Relaxed surfaces of N3Nb2K (R-3m)

Miller indices refer to the conventional cell with roughly a = 3.1 Å, c = 28.0 Å. A slab's termination, or an adsorbate's site, needn't be the most stable one. Unless it was free, the lattice is the bulk crystal's, which may come from another functional.

A (0001) slab (2 K, 6 N and 4 Nb atoms), relaxed in RPBE:
12
Lattice="3.0941 0 0 0 5.3592 0 0 0 24.909" pbc="T T F"
K 0 0.017 7.933
N 1.547 0.882 9.923
N 0 3.59 9.936
Nb 0 1.797 11.059
Nb 1.547 4.458 11.054
N 1.547 0.893 12.454
N 0 3.573 12.454
Nb 0 5.348 13.85
Nb 1.547 2.687 13.855
N 1.547 0.905 14.986
N 0 3.556 14.973
K 0 1.77 16.976

A (0001) slab with H added as an adsorbate (1 H, 4 K, 12 N and 8 Nb atoms), relaxed in RPBE with the first 14 atoms held:
25
Lattice="3.0941 5.3592 0 -3.0941 5.3592 0 0 0 24.909" pbc="T T F"
K 0 0.017 6.683
K 0 5.376 6.683
N 0 3.59 8.686
N -1.547 6.241 8.673
N 1.547 6.241 8.673
N 0 8.949 8.686
Nb 0 1.797 9.809
Nb -1.547 4.458 9.804
Nb 1.547 4.458 9.804
Nb 0 7.157 9.809
N 0 3.573 11.204
N -1.547 6.252 11.204
N 1.547 6.252 11.204
N 0 8.932 11.204
Nb 0 0.001 12.568
Nb 0 5.404 12.558
Nb -1.507 8.016 12.573
Nb 1.507 8.016 12.573
N 0 3.578 13.743
N -1.554 6.254 13.739
N 1.554 6.254 13.739
N 0 8.938 13.742
H 0 3.575 14.771
K 0 7.141 15.739
K 0 10.716 15.854

A (0001) slab (4 K, 12 N and 8 Nb atoms), relaxed in RPBE with the first 14 atoms held:
24
Lattice="3.0941 5.3592 0 -3.0941 5.3592 0 0 0 24.909" pbc="T T F"
K 0 0.017 6.683
K 0 5.376 6.683
N 0 3.59 8.686
N -1.547 6.241 8.673
N 1.547 6.241 8.673
N 0 8.949 8.686
Nb 0 1.797 9.809
Nb -1.547 4.458 9.804
Nb 1.547 4.458 9.804
Nb 0 7.157 9.809
N 0 3.573 11.204
N -1.547 6.252 11.204
N 1.547 6.252 11.204
N 0 8.932 11.204
Nb 0 -0.001 12.507
Nb -1.541 2.68 12.65
Nb 1.541 2.68 12.65
Nb 0 5.351 12.612
N 0 3.567 13.723
N -1.549 6.25 13.73
N 1.549 6.25 13.73
N 0 8.925 13.735
K 0 7.123 15.755
K 0 10.707 15.802

A (0001) slab with OH added as an adsorbate (1 H, 4 K, 12 N, 8 Nb and 1 O atoms), relaxed in RPBE with the first 14 atoms held:
26
Lattice="3.0941 5.3592 0 -3.0941 5.3592 0 0 0 24.909" pbc="T T F"
K 0 0.017 6.683
K 0 5.376 6.683
N 0 3.59 8.686
N -1.547 6.241 8.673
N 1.547 6.241 8.673
N 0 8.949 8.686
Nb 0 1.797 9.809
Nb -1.547 4.458 9.804
Nb 1.547 4.458 9.804
Nb 0 7.157 9.809
N 0 3.573 11.204
N -1.547 6.252 11.204
N 1.547 6.252 11.204
N 0 8.932 11.204
Nb 0 0 12.531
Nb 0 5.359 12.654
Nb -1.548 8.035 12.664
Nb 1.548 8.035 12.664
N 0 3.575 13.695
N -1.544 6.249 13.718
N 1.544 6.249 13.718
N 0 8.925 13.722
K 0 0.012 16.009
K 0 7.226 16.087
O 0 2.126 17.285
H 0 2.376 18.222
